Relaxed crystal structures

TiCl3 (P63/mcm), relaxed in PBE:
{"group": "P6_3/mcm", "cell": {"a": 7.134, "c": 5.688}, "sites": [["Ti", "2b", 0, 0, 0], ["Cl", "6g", 0.2733, 0, 0.25]]}

TiCl3 (C2/m), relaxed in PBE:
{"group": "C2/m", "cell": {"a": 6.147, "b": 10.575, "c": 7.062, "beta": 105.44}, "sites": [["Ti", "4g", 0, 0.1589, 0], ["Cl", "4i", 0.2128, 0, 0.2134], ["Cl", "8j", 0.2404, 0.3224, 0.2025]]}

TiCl3 (C2/m), no spin, relaxed in PBE:
{"group": "C2/m", "cell": {"a": 6.132, "b": 10.306, "c": 7.068, "beta": 103.6}, "sites": [["Ti", "4g", 0, 0.1429, 0], ["Cl", "4i", 0.2144, 0, 0.2298], ["Cl", "8j", 0.2387, 0.3243, 0.1951]]}

TiCl3 (P63/m), relaxed in PBE:
{"group": "P6_3/m", "cell": {"a": 10.349, "c": 3.125}, "sites": [["Ti", "2c", "1/3", "2/3", 0.25], ["Cl", "6h", 0.4672, 0.2821, 0.25]]}

TiCl3 (R-3c), relaxed in PBE:
{"group": "R-3c", "cell": {"a": 6.236, "c": 16.619}, "sites": [["Ti", "6b", 0, 0, 0], ["Cl", "18e", 0.3626, 0, 0.25]]}

TiCl3 (P6322), relaxed in PBE:
{"group": "P6_322", "cell": {"a": 6.083, "c": 5.603}, "sites": [["Ti", "2c", "1/3", "2/3", 0.25], ["Cl", "6g", 0.3462, 0, 0]]}

TiCl3 (Pnma), relaxed in PBE:
{"group": "Pnma", "cell": {"a": 6.168, "b": 12.776, "c": 5.619}, "sites": [["Ti", "4c", 0.3494, 0.25, 0.0788], ["Cl", "4c", 0.5159, 0.25, 0.6867], ["Cl", "8d", 0.1339, 0.1259, 0.3076]]}

TiCl3 (Pnnm), relaxed in PBE:
{"group": "Pnnm", "cell": {"a": 5.895, "b": 6.05, "c": 10.669}, "sites": [["Ti", "4e", 0, 0, 0.3273], ["Cl", "4g", 0.294, 0.3292, 0], ["Cl", "8h", 0.2671, 0.3086, 0.3232]]}

TiCl3 (Cmcm), relaxed in PBE:
{"group": "Cmcm", "cell": {"a": 3.126, "b": 13.527, "c": 11.729}, "sites": [["Ti", "4c", 0, 0.3042, 0.25], ["Cl", "4c", 0, 0.6669, 0.25], ["Cl", "8f", 0, 0.1271, 0.613]]}

TiCl3 (R32), relaxed in PBE:
{"group": "R32", "cell": {"a": 6.338, "c": 16.585}, "sites": [["Ti", "6c", 0, 0, 0.0815], ["Cl", "9d", 0.693, 0, 0], ["Cl", "9e", 0.3566, 0, 0.5]]}

TiCl3 (R32), relaxed in PBE:
{"group": "R32", "cell": {"a": 6.361, "c": 17.152}, "sites": [["Ti", "6c", 0, 0, 0.0878], ["Cl", "9d", 0.7036, 0, 0], ["Cl", "9e", 0.3624, 0, 0.5]]}
